Relaxed point defects in Cs3GaO3 (C2/m)

Each is one defect in a periodic cell, named by the atoms that it adds and removes. Nearby atoms may have rearranged, and its site needn't be the most stable one. Unless it was free, the lattice is the bulk crystal's, which may come from another functional.

One O vacancy (Cs24Ga8O23, charge +2), loosely relaxed in r2SCAN:
55
Lattice="-5.8051 -6.0673 7.0192 -5.8051 6.0673 7.0192 -9.5699 -6.0673 -6.9923" pbc="T T T"
Ga -11.438 -6.094 -4.567
O -9.517 -6.107 -4.344
Cs -6.541 -3.271 -3.513
O -11.59 -6.011 -2.628
Ga -9.661 -6.038 -2.414
O -8.993 -4.492 -1.655
O -12.845 -1.561 -1.619
O -5.282 -1.587 -1.58
Cs -14.176 -6.021 -1.324
Cs -11.479 -8.524 -0.128
Cs -11.549 -3.599 -0.07
Cs -7.761 -2.48 0.009
Cs -12.887 -0.042 1.139
Cs -9.049 -6.041 1.222
Cs -5.196 -0.031 1.254
O -14.174 -4.805 1.43
O -10.21 -1.556 1.604
O -2.505 -1.568 1.63
O -6.386 -4.502 1.686
Ga -9.596 -0.029 2.453
O -11.555 -6.174 2.701
Ga -13.285 -5.636 2.672
O -7.688 0.015 2.725
Cs -16.378 -9.056 3.486
Cs -8.343 -3.177 3.507
Cs -16.074 -3.111 3.461
Cs -4.526 -2.947 3.453
Cs -12.035 -2.583 3.624
O -13.576 -5.872 4.447
O -9.802 -0.141 4.392
Ga -7.88 -0.034 4.643
Ga -11.615 -6.095 4.691
O -10.931 -4.573 5.4
O -18.618 -4.57 5.476
O -14.847 -1.481 5.483
O -7.143 -1.511 5.503
O -7.247 1.49 5.482
Cs -8.433 -6.164 5.897
Cs -16.093 -6.087 5.936
Cs -12.239 0.066 6.066
Cs -5.908 -3.791 6.801
Cs -5.867 3.617 6.88
Cs -13.514 -3.585 6.99
Cs -9.685 -2.495 6.958
Cs -9.689 2.489 6.993
Cs -7.292 0.006 8.129
O -8.311 -4.575 8.594
O -16.083 -4.558 8.688
O -12.268 -1.478 8.736
Ga -11.571 0.039 9.537
O -9.646 -0.004 9.702
Cs -10.561 -3.097 10.433
Cs -14.345 -2.969 10.481
O -11.663 0.067 11.49
Ga -9.729 -0.009 11.626

One O vacancy (Cs24Ga8O23, charge +1, atomic moments summing to 0.5 μB), loosely relaxed in r2SCAN:
55
Lattice="-5.8051 -6.0673 7.0192 -5.8051 6.0673 7.0192 -9.5699 -6.0673 -6.9923" pbc="T T T"
Ga -11.456 -6.109 -4.564
O -9.535 -6.139 -4.347
Cs -6.525 -3.2 -3.493
O -11.6 -6.028 -2.625
Ga -9.672 -6.059 -2.417
O -8.993 -4.52 -1.655
O -12.858 -1.558 -1.617
O -5.29 -1.518 -1.569
Cs -14.14 -6.025 -1.196
Cs -11.488 -8.551 -0.097
Cs -11.556 -3.612 -0.027
Cs -7.736 -2.488 -0.019
Cs -9.045 -6.044 1.201
Cs -12.871 -0.024 1.169
Cs -5.2 -0.022 1.208
O -14.064 -4.552 1.55
O -10.205 -1.556 1.64
O -2.542 -1.575 1.63
O -6.383 -4.503 1.665
Ga -13.414 -5.931 2.548
Ga -9.591 -0.027 2.48
O -11.53 -6.098 2.705
O -7.673 0.019 2.716
Cs -4.759 2.949 3.44
Cs -16.377 -9.045 3.481
Cs -16.064 -3.156 3.479
Cs -8.402 -3.166 3.525
Cs -4.547 -2.924 3.48
Cs -12.203 -2.819 3.535
O -13.571 -5.802 4.443
O -9.757 -0.092 4.42
Ga -11.653 -6.029 4.65
Ga -7.836 -0.015 4.64
O -10.909 -4.542 5.431
O -18.634 -4.576 5.481
O -14.85 -1.497 5.483
O -7.116 -1.504 5.484
O -7.197 1.516 5.461
Cs -8.474 -6.158 5.87
Cs -16.075 -6.098 5.919
Cs -12.248 -0.004 5.986
Cs -5.903 -3.775 6.827
Cs -9.725 2.487 6.948
Cs -5.842 3.633 6.922
Cs -13.499 -3.617 6.955
Cs -9.659 -2.476 6.96
Cs -7.221 0.046 8.142
O -8.327 -4.588 8.598
O -16.068 -4.558 8.704
O -12.246 -1.489 8.721
Ga -11.564 0.039 9.516
O -9.638 -0.001 9.695
Cs -14.328 -2.955 10.478
O -11.674 0.066 11.465
Ga -9.741 -0.009 11.623

One Cs vacancy (Cs23Ga8O24, charge -1), relaxed in r2SCAN:
55
Lattice="-5.8051 -6.0673 7.0192 -5.8051 6.0673 7.0192 -9.5699 -6.0673 -6.9923" pbc="T T T"
Ga -11.483 -6.065 -4.538
O -9.558 -6.058 -4.385
Cs -6.692 -3.321 -3.615
O -11.589 -6.073 -2.604
Ga -9.656 -6.069 -2.456
O -9.008 -4.544 -1.628
O -5.146 -1.535 -1.638
Cs -14.054 -6.066 -1.069
Cs -7.723 -2.41 -0.098
Cs -11.538 -8.559 0.001
Cs -11.54 -3.571 0.002
Cs -15.096 -10.008 0.202
Cs -15.102 -2.133 0.198
Cs -9.04 -6.065 1.115
Cs -5.169 -0.005 1.12
O -14.061 -7.597 1.649
O -6.448 -4.536 1.605
O -2.576 -1.52 1.636
O -14.06 -4.532 1.653
O -10.148 -1.554 1.694
Ga -13.425 -6.066 2.484
Ga -9.554 0.002 2.498
O -11.5 -6.066 2.649
O -7.611 0.003 2.7
Cs -12.491 -2.747 3.411
Cs -16.355 -8.917 3.529
Cs -16.353 -3.213 3.527
Cs -8.633 -3.16 3.511
Cs -4.897 -2.888 3.533
Cs -4.9 2.891 3.528
O -13.561 -6.073 4.416
O -9.673 -0.003 4.437
Ga -11.629 -6.074 4.579
Ga -7.742 0 4.626
O -18.632 -7.615 5.248
O -18.625 -4.518 5.243
O -10.952 -4.544 5.383
O -14.812 -1.526 5.391
O -7.086 -1.531 5.443
O -7.087 1.531 5.443
Cs -8.346 -6.065 5.897
Cs -12.195 0.001 5.912
Cs -16.324 -6.066 6.213
Cs -13.529 -3.653 6.925
Cs -9.614 -2.459 7.034
Cs -9.613 2.461 7.038
Cs -7.091 0 8.149
O -12.259 -1.528 8.625
O -15.95 -4.508 8.714
O -8.387 -4.541 8.66
Ga -11.577 0.001 9.418
O -9.656 0.001 9.54
Cs -14.443 -2.903 10.535
O -11.66 0.002 11.359
Ga -9.724 0.001 11.482

One Ga vacancy (Cs24Ga7O24, charge -3), relaxed in r2SCAN:
55
Lattice="-5.8051 -6.0673 7.0192 -5.8051 6.0673 7.0192 -9.5699 -6.0673 -6.9923" pbc="T T T"
O -9.727 -6.07 -5.015
Cs -10.335 -3.572 -3.365
Cs -6.679 -3.085 -3.429
O -12.401 -6.067 -3.253
O -5.064 -1.533 -1.726
O -12.704 -1.519 -1.621
Cs -14.096 -6.066 -1.062
O -8.861 -4.072 -1.109
Cs -11.439 -8.58 0.086
Cs -11.441 -3.554 0.089
Cs -7.554 -2.248 0.179
Cs -12.874 0.001 1.109
Cs -8.994 -6.073 1.161
O -2.646 -1.58 1.182
Cs -5.06 -0.001 1.197
O -14.099 -7.597 1.72
O -14.099 -4.529 1.718
O -6.382 -4.518 1.801
O -10.329 -1.526 1.809
O -10.325 1.523 1.807
Ga -2.029 -0.002 2.047
Ga -13.427 -6.062 2.487
O -11.504 -6.062 2.6
Ga -9.659 -0.002 2.597
O -7.727 -0.001 2.729
Cs -8.532 -3.148 3.524
Cs -4.511 -2.84 3.461
Cs -4.513 2.847 3.467
Cs -12.482 -2.974 3.594
Cs -16.132 -2.497 3.659
O -13.465 -6.065 4.425
Ga -11.547 -6.066 4.54
O -9.73 0.002 4.535
Ga -7.793 0 4.656
O -10.867 -4.533 5.295
O -18.503 -4.547 5.393
O -7.123 -1.516 5.455
O -7.12 1.516 5.451
Cs -12.75 -0.003 5.575
Cs -15.963 -6.068 5.805
Cs -8.344 -6.067 5.753
O -14.669 -1.992 5.914
Cs -9.812 -2.266 6.904
Cs -9.81 2.271 6.908
Cs -5.85 -3.629 6.979
Cs -5.852 3.631 6.978
Cs -13.37 -3.813 7.195
O -8.449 -4.487 8.204
Cs -7.091 0 8.356
O -12.192 -1.546 8.826
Ga -11.53 0.002 9.569
O -9.597 -0.001 9.672
Cs -14.341 -2.917 10.541
O -11.552 0.004 11.514
Ga -9.643 0.001 11.606

One Ga vacancy (Cs24Ga7O24, charge -2, atomic moments summing to 0.9 μB), loosely relaxed in r2SCAN:
55
Lattice="-5.8051 -6.0673 7.0192 -5.8051 6.0673 7.0192 -9.5699 -6.0673 -6.9923" pbc="T T T"
O -9.724 -6.069 -5.015
Cs -10.366 -3.594 -3.395
Cs -6.663 -3.132 -3.404
O -12.335 -6.063 -3.203
O -5.111 -1.533 -1.657
O -12.75 -1.522 -1.636
Cs -14.112 -6.066 -1.079
O -8.801 -4.191 -1.114
Cs -11.529 -8.591 0.094
Cs -11.533 -3.544 0.097
Cs -7.597 -2.265 0.175
Cs -12.892 0.001 1.113
Cs -9.006 -6.074 1.179
O -2.641 -1.577 1.221
Cs -5.066 0 1.181
O -14.056 -7.605 1.724
O -14.059 -4.521 1.724
O -6.393 -4.527 1.727
O -10.316 -1.531 1.754
Ga -2.024 0.002 2.069
Ga -13.407 -6.063 2.504
Ga -9.653 0.001 2.54
O -11.485 -6.06 2.653
O -7.722 0.001 2.667
Cs -8.561 -3.155 3.525
Cs -4.576 -2.849 3.468
Cs -4.57 2.847 3.465
Cs -12.47 -2.928 3.622
Cs -16.166 -2.471 3.627
O -13.493 -6.066 4.442
O -9.724 0.002 4.476
Ga -11.577 -6.065 4.587
Ga -7.786 0.002 4.605
O -18.551 -4.547 5.381
O -10.919 -4.531 5.367
O -7.115 -1.517 5.401
O -7.112 1.518 5.4
Cs -16.028 -6.067 5.776
Cs -8.351 -6.064 5.758
O -14.608 -1.878 5.91
Cs -12.415 -0.008 5.885
Cs -9.705 -2.327 6.945
Cs -9.701 2.331 6.947
Cs -5.846 -3.629 6.966
Cs -5.847 3.631 6.958
Cs -13.407 -3.796 7.194
O -8.445 -4.489 8.236
Cs -7.066 -0.002 8.38
O -12.202 -1.542 8.747
O -16.117 -4.533 8.769
Ga -11.54 -0.002 9.521
O -9.61 -0.003 9.647
Cs -14.365 -2.906 10.545
O -11.595 0.001 11.458
Ga -9.684 0 11.583

One interstitial O atom (Cs24Ga8O25, charge -2), loosely relaxed in r2SCAN:
57
Lattice="-5.8051 -6.0673 7.0192 -5.8051 6.0673 7.0192 -9.5699 -6.0673 -6.9923" pbc="T T T"
Ga -11.446 -6.068 -4.57
O -9.526 -6.178 -4.46
Cs -6.348 -2.978 -3.401
O -11.523 -6.086 -2.646
Ga -9.596 -6.162 -2.513
O -8.853 -4.643 -1.771
O -12.804 -1.409 -1.504
Cs -13.994 -6.115 -1.085
O -5.63 -1.435 -0.852
Cs -11.409 -3.577 -0.175
Cs -11.518 -8.491 0.03
Cs -15.355 -2.513 0.112
Cs -7.814 -2.607 0.203
Cs -9.144 -6.143 1.238
O -11.97 -5.827 1.159
Cs -12.795 0.09 1.209
Cs -5.183 0.158 1.335
O -14.223 -7.738 1.634
O -6.357 -4.64 1.619
O -2.618 -1.496 1.622
O -10.357 -1.529 1.749
O -14.597 -4.634 1.854
Ga -13.467 -6.106 2.189
Ga -9.588 -0.024 2.499
O -7.683 -0.184 2.681
Cs -12.671 -3.116 3.388
Cs -16.052 -8.998 3.453
Cs -16.613 -3.206 3.506
Cs -5.039 -2.886 3.456
Cs -8.911 -3.316 3.614
Cs -4.506 2.952 3.609
O -10.057 -6.763 3.759
O -13.157 -6.135 4.073
O -9.698 0.085 4.437
Ga -7.772 -0.082 4.602
Ga -11.417 -6.166 4.851
O -14.764 -1.641 5.284
O -18.674 -4.46 5.415
O -7.194 -1.653 5.383
O -7.013 1.408 5.398
O -11.025 -4.479 5.572
Cs -8.346 -6.159 5.931
Cs -15.955 -6.055 5.85
Cs -12.222 -0.082 5.899
Cs -5.828 -3.665 6.962
Cs -13.481 -3.582 6.971
Cs -9.704 2.491 6.974
Cs -9.671 -2.521 7.061
Cs -7.207 -0.111 8.091
O -15.925 -4.576 8.605
O -8.272 -4.483 8.702
O -12.046 -1.634 8.681
Ga -11.505 -0.065 9.489
O -9.583 -0.014 9.718
Cs -14.117 -2.945 10.462
O -11.652 -0.003 11.424
Ga -9.736 0.063 11.636

One interstitial O atom (Cs24Ga8O25, charge -1, atomic moments summing to 0.9 μB), loosely relaxed in r2SCAN:
57
Lattice="-5.8051 -6.0673 7.0192 -5.8051 6.0673 7.0192 -9.5699 -6.0673 -6.9923" pbc="T T T"
Ga -11.435 -6.065 -4.571
O -9.514 -6.122 -4.418
Cs -6.475 -3.093 -3.409
O -11.542 -6.075 -2.638
Ga -9.61 -6.13 -2.479
O -8.89 -4.612 -1.706
O -12.795 -1.447 -1.536
Cs -14.036 -6.112 -1.068
O -5.416 -1.519 -1.036
Cs -11.442 -3.594 -0.12
Cs -11.479 -8.483 0.079
Cs -15.385 -2.477 0.065
Cs -7.743 -2.556 0.153
Cs -8.952 -6.094 1.098
Cs -12.799 0.041 1.178
Cs -5.148 0.075 1.29
O -6.346 -4.628 1.622
O -2.567 -1.501 1.602
O -14.151 -7.7 1.653
O -11.76 -5.76 1.682
O -14.455 -4.61 1.733
O -10.316 -1.528 1.679
Ga -13.495 -6.096 2.323
Ga -9.568 -0.029 2.466
O -7.657 -0.155 2.645
O -10.437 -6.748 3.411
Cs -12.682 -3.041 3.42
Cs -16.133 -9.002 3.506
Cs -8.912 -3.259 3.544
Cs -16.573 -3.188 3.527
Cs -5.026 -2.916 3.5
Cs -4.587 2.927 3.604
O -13.348 -6.132 4.227
O -9.682 0.027 4.403
Ga -7.756 -0.085 4.573
Ga -11.544 -6.166 4.817
O -14.772 -1.609 5.319
O -18.652 -4.486 5.427
O -7.157 -1.64 5.374
O -7.007 1.41 5.369
O -11.026 -4.525 5.508
Cs -15.97 -6.062 5.876
Cs -8.403 -6.144 5.896
Cs -12.176 -0.071 5.855
Cs -5.822 -3.687 6.987
Cs -13.473 -3.585 7.005
Cs -9.661 -2.527 7.047
Cs -9.651 2.43 7.062
Cs -7.178 -0.105 8.104
O -15.945 -4.561 8.631
O -8.284 -4.504 8.666
O -12.08 -1.624 8.698
Ga -11.498 -0.061 9.492
O -9.579 -0.004 9.707
Cs -14.245 -2.963 10.508
O -11.65 -0.006 11.43
Ga -9.724 0.042 11.632

One interstitial Cs atom (Cs25Ga8O24, charge +1), loosely relaxed in r2SCAN:
57
Lattice="-5.8051 -6.0673 7.0192 -5.8051 6.0673 7.0192 -9.5699 -6.0673 -6.9923" pbc="T T T"
Ga -11.355 -6.047 -4.632
O -9.447 -6.042 -4.263
Cs -7.535 -4.019 -3.537
O -11.681 -6.189 -2.73
Ga -9.81 -6.147 -2.345
O -12.787 -1.562 -1.631
O -9.236 -4.613 -1.467
Cs -14.04 -6.101 -1.09
Cs -11.613 -8.64 -0.307
Cs -7.635 -2.402 0.04
Cs -15.3 -9.624 0.097
Cs -11.532 -3.624 0.195
Cs -12.788 -0.179 0.914
Cs -8.842 -5.95 1.07
Cs -5.095 0.073 1.183
O -2.401 -1.434 1.406
O -6.227 -4.66 1.483
O -10.162 -1.453 1.536
O -14.207 -4.505 1.615
O -13.726 -7.557 1.854
Ga -13.396 -5.872 2.546
Ga -9.545 0.027 2.465
O -7.608 0.044 2.674
O -11.501 -5.419 2.826
Cs -10.881 -8.082 2.974
Cs -16.547 -3.203 3.354
Cs -9.06 -3.166 3.511
Cs -5.056 -2.964 3.485
Cs -12.858 -2.704 3.533
Cs -4.453 2.822 3.467
Cs -7.85 2.984 3.555
Cs -16.465 -8.823 3.674
O -9.655 -0.176 4.395
O -13.613 -5.734 4.456
Ga -7.74 -0.174 4.596
Ga -11.735 -5.641 4.767
O -18.689 -4.583 5.343
O -7.038 -1.707 5.334
O -11.077 -7.202 5.539
O -14.941 -1.582 5.476
O -7.069 1.293 5.522
O -11.084 -4.166 5.612
Cs -8.311 -5.941 5.836
Cs -15.966 -5.977 5.899
Cs -12.004 -0.186 5.961
Cs -9.643 2.553 6.926
Cs -5.818 3.552 6.896
Cs -13.562 -3.568 7.059
Cs -9.497 -2.426 7.065
Cs -7.051 -0.053 8.148
O -8.167 -4.458 8.648
O -12.057 -1.633 8.602
O -16.065 -4.513 8.749
Ga -11.42 -0.099 9.394
O -9.504 -0.139 9.628
O -11.628 -0.114 11.314
Ga -9.712 -0.06 11.539

One interstitial Ga atom (Cs24Ga9O24, charge +3), loosely relaxed in r2SCAN:
57
Lattice="-5.8051 -6.0673 7.0192 -5.8051 6.0673 7.0192 -9.5699 -6.0673 -6.9923" pbc="T T T"
Ga -11.363 -6.058 -4.633
O -9.457 -5.984 -4.252
Cs -7.558 -3.91 -3.53
O -11.663 -6.246 -2.735
Ga -9.797 -6.179 -2.334
O -5.131 -1.751 -1.935
O -12.748 -1.529 -1.659
O -9.237 -4.65 -1.426
Cs -13.991 -6.16 -1.163
Cs -11.573 -8.58 -0.097
Cs -7.648 -2.574 -0.043
Cs -11.5 -3.532 0.086
Cs -15.317 -2.534 0.076
Cs -12.91 -0.07 0.879
Cs -8.904 -6.097 1.127
Cs -5.065 -0.072 1.237
O -2.407 -1.446 1.397
O -6.334 -4.66 1.482
O -13.757 -4.777 1.569
O -10.246 -0.667 1.587
O -14.15 -7.834 1.774
Ga -13.438 -6.324 2.444
O -11.394 -6.704 2.672
Ga -9.553 0.534 2.739
O -7.658 0.627 2.734
Ga -10.854 -8.328 3.344
Cs -9.049 -2.808 3.426
Cs -16.553 -8.893 3.545
Cs -16.787 -3.172 3.453
Cs -5.104 -3.028 3.488
Cs -4.537 2.76 3.517
Cs -13.025 -2.887 3.584
O -13.478 -6.126 4.349
Ga -11.657 -6.066 4.602
Ga -7.652 0.136 4.631
O -9.592 0.179 4.582
O -7.082 -1.523 5.165
O -10.908 -4.629 5.324
O -18.701 -4.566 5.365
O -14.931 -1.648 5.453
O -6.887 1.506 5.578
Cs -15.967 -5.993 5.756
Cs -8.24 -5.854 5.887
Cs -12.116 -0.169 5.912
Cs -5.795 -3.55 6.985
Cs -9.543 -2.46 7.039
Cs -9.564 2.363 7.011
Cs -13.459 -3.641 7.189
Cs -7.037 -0.014 8.13
O -11.994 -1.638 8.528
O -8.299 -4.52 8.627
Ga -11.42 -0.084 9.347
O -16.133 -3.692 9.46
O -9.509 -0.007 9.591
Cs -13.575 -2.594 10.81
O -11.624 -0.154 11.27
Ga -9.714 -0.04 11.515

One interstitial Ga atom (Cs24Ga9O24, charge +1), relaxed in r2SCAN:
57
Lattice="-5.8051 -6.0673 7.0192 -5.8051 6.0673 7.0192 -9.5699 -6.0673 -6.9923" pbc="T T T"
Ga -11.456 -6.108 -4.549
O -9.537 -5.984 -4.367
Cs -7.004 -3.112 -3.564
O -11.614 -6.136 -2.614
Ga -9.685 -5.96 -2.452
O -9.099 -4.376 -1.71
O -5.348 -1.595 -1.646
O -13.045 -1.356 -1.444
Cs -11.708 -3.563 -0.181
Cs -11.583 -8.269 -0.1
Cs -7.731 -2.397 -0.012
Cs -15.303 -9.696 0.062
Cs -9.032 -5.73 0.942
Cs -5.152 -0.12 1.072
Cs -12.872 -0.031 1.198
O -10.329 -1.647 1.41
O -14.121 -7.497 1.545
O -14.009 -4.471 1.498
O -6.198 -4.275 1.546
O -2.394 -1.596 1.584
O -9.448 1.319 2.143
Ga -13.408 -5.997 2.353
Ga -9.572 -0.481 2.544
O -11.49 -6.165 2.612
O -7.644 -0.685 2.911
Ga -7.48 1.349 2.89
Cs -16.459 -8.941 3.418
Cs -12.107 -2.953 3.449
Cs -15.94 -3.099 3.52
Cs -4.416 -2.798 3.489
Cs -8.168 -3.502 3.618
O -13.599 -5.938 4.28
O -9.896 -0.822 4.395
Ga -11.696 -6.098 4.554
Ga -8.089 -0.463 4.819
O -7.678 1.343 4.916
O -10.898 -4.667 5.381
O -18.559 -4.44 5.539
O -14.774 -1.332 5.462
Cs -4.727 0.113 5.713
Cs -12.156 0.118 5.847
Cs -16.042 -6.02 5.885
O -7.228 -1.616 5.881
Cs -8.264 -6.049 6.042
Cs -13.45 -3.4 6.838
Cs -9.653 2.547 6.927
Cs -5.858 3.534 6.916
Cs -9.797 -2.596 6.986
Cs -7.165 0.082 8.287
O -12.212 -1.204 8.576
O -8.415 -4.613 8.663
Ga -11.481 0.246 9.431
O -9.577 0.124 9.774
Cs -10.508 -2.831 10.394
Cs -14.993 -2.167 10.355
O -11.699 0.381 11.376
Ga -9.792 0.186 11.688

One interstitial Ga atom (Cs24Ga9O24, charge +2, atomic moments summing to 0.6 μB), loosely relaxed in r2SCAN:
57
Lattice="-5.8051 -6.0673 7.0192 -5.8051 6.0673 7.0192 -9.5699 -6.0673 -6.9923" pbc="T T T"
Ga -11.492 -6.117 -4.53
O -9.569 -5.992 -4.387
Cs -7.016 -3.106 -3.55
O -11.607 -6.151 -2.595
Ga -9.678 -5.963 -2.467
O -9.08 -4.382 -1.732
O -5.324 -1.568 -1.6
O -13.097 -1.405 -1.469
Cs -14.217 -5.987 -1.186
Cs -11.704 -3.555 -0.196
Cs -11.558 -8.305 -0.126
Cs -7.717 -2.404 -0.037
Cs -15.283 -9.675 0.062
Cs -9.053 -5.719 0.915
Cs -5.159 -0.083 1.081
Cs -12.919 -0.047 1.163
O -10.331 -1.591 1.384
O -14.077 -7.49 1.546
O -13.976 -4.468 1.516
O -6.228 -4.358 1.518
O -2.447 -1.594 1.588
O -2.666 1.448 1.681
O -9.369 1.359 2.105
Ga -13.374 -5.993 2.372
Ga -9.571 -0.475 2.527
O -11.458 -6.154 2.659
O -7.602 -0.607 2.866
Ga -7.626 1.346 2.874
Cs -16.494 -8.981 3.41
Cs -12.076 -2.961 3.427
Cs -15.915 -3.083 3.513
Cs -4.401 -2.826 3.472
Cs -8.118 -3.518 3.614
O -13.59 -5.938 4.297
O -9.834 -0.72 4.38
Ga -11.694 -6.078 4.596
Ga -8.028 -0.419 4.805
O -7.566 1.424 4.768
O -10.914 -4.636 5.428
O -14.753 -1.336 5.442
O -18.581 -4.485 5.512
Cs -16.069 -6.049 5.808
Cs -12.171 0.086 5.847
O -7.193 -1.527 5.899
Cs -8.255 -6.016 6.084
Cs -13.435 -3.386 6.789
Cs -9.67 2.523 6.933
Cs -9.757 -2.555 7.026
Cs -5.873 3.537 6.954
Cs -7.136 0.075 8.379
O -12.294 -1.309 8.652
Ga -11.528 0.175 9.436
O -9.626 0.019 9.753
Cs -10.579 -2.912 10.444
Cs -15.013 -2.046 10.386
O -11.734 0.379 11.371
Ga -9.829 0.145 11.667

O in place of one Cs atom (Cs23Ga8O25, charge -1), loosely relaxed in r2SCAN:
56
Lattice="-5.8051 -6.0673 7.0192 -5.8051 6.0673 7.0192 -9.5699 -6.0673 -6.9923" pbc="T T T"
Ga -11.373 -6.098 -4.423
O -9.489 -6.097 -4.348
Cs -7.117 -3.126 -3.494
O -11.528 -6.083 -2.544
Ga -9.581 -6.036 -2.408
O -8.903 -4.556 -1.569
O -5.153 -1.577 -1.629
O -13.04 -1.367 -1.476
Cs -14.239 -6.001 -0.986
Cs -11.467 -3.581 -0.461
Cs -11.472 -8.54 -0.024
Cs -7.633 -2.458 0.022
Cs -15.376 -9.707 0.177
Cs -9.012 -6.03 1.122
Cs -12.762 -0.018 1.164
Cs -5.183 0.021 1.173
O -13.751 -7.469 1.462
O -10.171 -1.628 1.541
O -6.394 -4.451 1.623
O -14.022 -4.457 1.663
O -2.561 -1.422 1.658
Cs -16.602 -6.676 1.895
Ga -13.25 -5.964 2.398
Ga -9.51 -0.126 2.395
O -11.359 -5.87 2.725
O -7.603 -0.172 2.68
Cs -16.223 -3.174 3.517
Cs -8.553 -3.244 3.516
Cs -12.286 -2.893 3.451
Cs -4.806 -2.782 3.606
O -13.514 -6.119 4.321
O -9.723 -0.156 4.327
Ga -11.602 -6.086 4.628
Ga -7.804 -0.066 4.615
O -18.548 -4.44 5.403
O -14.714 -1.512 5.382
O -7.227 1.507 5.385
O -10.987 -4.591 5.537
O -7.13 -1.565 5.463
Cs -16.026 -6.198 5.804
Cs -8.371 -6.146 5.889
Cs -12.16 0.096 5.896
Cs -13.493 -3.542 7.009
Cs -9.655 -2.366 6.952
Cs -5.806 3.563 7.012
Cs -9.474 2.319 7.217
O -15.92 -4.664 8.568
O -8.376 -4.616 8.633
O -12.254 -1.438 8.769
O -7.885 -3.264 9.079
Ga -11.589 0.11 9.525
O -9.678 0.136 9.717
Cs -10.417 -3.056 10.498
Cs -14.636 -2.986 10.546
O -11.72 0.299 11.456
Ga -9.801 0.156 11.648

O in place of one Cs atom (Cs23Ga8O25, charge -3), relaxed in r2SCAN:
56
Lattice="-5.8051 -6.0673 7.0192 -5.8051 6.0673 7.0192 -9.5699 -6.0673 -6.9923" pbc="T T T"
Ga -11.385 -6.209 -4.61
O -9.475 -6.192 -4.326
O -11.619 -6.168 -2.688
Ga -9.71 -6.102 -2.406
O -5.229 -1.468 -1.593
O -9.065 -4.698 -1.414
O -13.236 -1.303 -1.287
Cs -14.168 -5.98 -1.203
Cs -11.463 -3.596 -0.145
Cs -11.481 -8.707 -0.023
Cs -7.638 -2.445 0.095
Cs -15.524 -9.542 0.498
Cs -9.033 -6.195 1.106
Cs -12.754 0.106 1.124
O -13.45 -7.214 1.236
Cs -5.14 0.102 1.269
O -6.403 -4.581 1.526
O -10.195 -1.695 1.529
O -13.909 -4.282 1.597
O -10.038 1.362 1.629
O -2.498 -1.706 1.654
Ga -13.132 -5.79 2.33
Ga -9.524 -0.219 2.4
O -7.622 -0.341 2.722
O -11.252 -5.589 2.775
O -16.251 -8.178 3.181
Cs -13.719 -8.994 3.532
Cs -16.24 -3.195 3.524
Cs -12.385 -2.737 3.526
Cs -3.275 2.957 3.51
Cs -8.723 -3.387 3.558
Cs -4.986 -2.896 3.605
O -13.469 -5.9 4.242
O -9.793 -0.379 4.322
Ga -11.593 -5.962 4.64
Ga -7.89 -0.227 4.645
Cs -16.13 -6.467 5.357
O -18.703 -4.446 5.351
O -14.815 -1.574 5.402
O -7.402 1.357 5.427
O -7.179 -1.685 5.516
O -10.994 -4.495 5.613
Cs -12.242 0.148 5.811
Cs -8.377 -6.177 5.903
Cs -13.595 -3.701 6.922
Cs -5.871 3.478 6.88
Cs -9.724 -2.39 7.092
Cs -9.631 2.411 7.144
O -8.298 -4.848 8.376
Cs -7.021 -0.119 8.473
O -12.276 -1.553 8.636
Ga -11.612 -0.036 9.446
O -9.719 -0.029 9.727
Cs -14.485 -3.029 10.53
O -11.845 0.251 11.342
Ga -9.943 0.109 11.655

O in place of one Cs atom (Cs23Ga8O25, charge -2, atomic moments summing to 0.8 μB), loosely relaxed in r2SCAN:
56
Lattice="-5.8051 -6.0673 7.0192 -5.8051 6.0673 7.0192 -9.5699 -6.0673 -6.9923" pbc="T T T"
Ga -11.416 -6.282 -4.641
O -9.511 -6.255 -4.34
Cs -7.264 -3.007 -3.445
Cs -11.895 -3.169 -3.334
O -11.653 -6.237 -2.717
Ga -9.744 -6.103 -2.421
O -5.343 -1.413 -1.574
O -9.18 -4.588 -1.538
O -13.123 -1.488 -1.369
Cs -14.159 -5.947 -1.248
Cs -11.562 -8.656 -0.046
Cs -11.542 -3.654 0.174
Cs -7.709 -2.484 0.176
Cs -15.439 -9.522 0.371
Cs -12.837 0.054 1.076
Cs -9.072 -6.162 1.157
Cs -5.173 0.113 1.307
O -13.659 -7.303 1.364
O -6.364 -4.631 1.551
O -14.087 -4.34 1.619
O -2.561 -1.737 1.592
O -10.274 -1.615 1.589
Ga -13.338 -5.828 2.415
Ga -9.618 -0.108 2.43
O -11.416 -5.659 2.74
O -7.706 -0.205 2.688
O -15.568 -7.924 2.89
Cs -16.308 -3.236 3.535
Cs -8.837 -3.278 3.64
Cs -4.958 -2.999 3.581
Cs -12.559 -2.72 3.562
O -13.546 -5.761 4.336
O -9.82 -0.242 4.357
Ga -11.654 -5.897 4.642
Ga -7.907 -0.173 4.622
O -18.67 -4.603 5.326
O -7.342 1.378 5.429
Cs -16.071 -6.408 5.543
O -7.194 -1.648 5.466
O -14.867 -1.535 5.46
O -10.981 -4.435 5.56
Cs -8.416 -6.126 5.884
Cs -12.264 0.047 5.882
Cs -5.893 3.535 6.823
Cs -13.641 -3.724 6.916
Cs -9.763 2.525 6.943
Cs -9.749 -2.471 7.294
Cs -7.184 0.076 8.202
O -8.296 -4.837 8.426
O -15.984 -4.624 8.638
O -12.334 -1.578 8.593
Ga -11.603 -0.114 9.445
O -9.699 -0.226 9.698
Cs -14.24 -3.016 10.454
O -11.805 0.092 11.352
Ga -9.898 -0.062 11.616
